Relaxed surfaces of AuCrS2 (R-3m)

Miller indices refer to the conventional cell with roughly a = 3.5 Å, c = 21.7 Å. A slab's termination, or an adsorbate's site, needn't be the most stable one. Unless it was free, the lattice is the bulk crystal's, which may come from another functional.

A (01-12) slab (8 Au, 8 Cr and 16 S atoms), relaxed in r2SCAN+rVV10:
32
Lattice="3.5077 0 0 0 14.7951 0 0 0 24.3005" pbc="T T F"
S 0 5.167 7.202
S 0 12.565 7.202
Cr 1.754 3.806 7.908
Cr 1.754 11.203 7.908
Au 0 7.314 8.034
Au 0 14.711 8.034
S 0 2.211 8.369
S 0 9.609 8.369
S 1.754 4.379 10.134
S 1.754 11.776 10.134
Au 1.754 6.619 10.592
Au 1.754 14.016 10.592
Cr 0 2.883 10.685
Cr 0 10.281 10.685
S 1.754 1.397 11.307
S 1.754 8.794 11.307
S 0 3.506 12.994
S 0 10.904 12.994
Cr 1.754 2.019 13.615
Cr 1.754 9.417 13.615
Au 0 5.681 13.708
Au 0 13.079 13.708
S 0 0.524 14.167
S 0 7.921 14.167
S 1.754 2.692 15.932
S 1.754 10.089 15.932
Au 1.754 4.987 16.266
Au 1.754 12.384 16.266
Cr 0 1.097 16.393
Cr 0 8.494 16.393
S 1.754 7.133 17.098
S 1.754 14.531 17.098
